Relaxed crystal structures

SrLaRu4As4 (Cmmm), relaxed in r2SCAN:
{"group": "Cmmm", "cell": {"a": 5.902, "b": 11.164, "c": 5.9}, "sites": [["Sr", "2a", 0, 0, 0], ["La", "2c", 0.5, 0, 0.5], ["Ru", "8m", 0.25, 0.25, 0.2499], ["As", "4i", 0, 0.3597, 0], ["As", "4j", 0, 0.1411, 0.5]]}

Sr2Ru3PdAs4 (C222), relaxed in r2SCAN:
{"group": "C222", "cell": {"a": 5.809, "b": 12.012, "c": 5.81}, "sites": [["Sr", "4k", 0.25, 0.25, 0.7467], ["Ru", "2a", 0, 0, 0], ["Ru", "2b", 0, 0.5, 0], ["Ru", "2c", 0.5, 0, 0.5], ["Pd", "2d", 0, 0, 0.5], ["As", "8l", 0.2412, 0.39, 0.2406]]}

SrRuRhAs2 (I-4m2), relaxed in r2SCAN:
{"group": "I-4m2", "cell": {"a": 4.087, "c": 12.013}, "sites": [["Sr", "2a", 0, 0, 0], ["Ru", "2c", 0, 0.5, 0.25], ["Rh", "2d", 0, 0.5, 0.75], ["As", "4e", 0, 0, 0.359]]}

SrLaRu4As4 (C2/m), relaxed in r2SCAN:
{"group": "C2/m", "cell": {"a": 11.907, "b": 4.175, "c": 8.339, "beta": 110.33}, "sites": [["Sr", "2a", 0, 0, 0], ["La", "2c", 0, 0, 0.5], ["Ru", "4i", 0.2483, 0, 0.3754], ["Ru", "4i", 0.2506, 0, 0.8745], ["As", "4i", 0.3578, 0, 0.1809], ["As", "4i", 0.3607, 0, 0.6779]]}

SrLaRu4As4 (C2/m), relaxed in PBEsol:
{"group": "C2/m", "cell": {"a": 11.451, "b": 4.173, "c": 8.333, "beta": 111.24}, "sites": [["Sr", "2a", 0, 0, 0], ["La", "2c", 0, 0, 0.5], ["Ru", "4i", 0.2489, 0, 0.3756], ["Ru", "4i", 0.2499, 0, 0.8741], ["As", "4i", 0.3633, 0, 0.183], ["As", "4i", 0.3653, 0, 0.681]]}
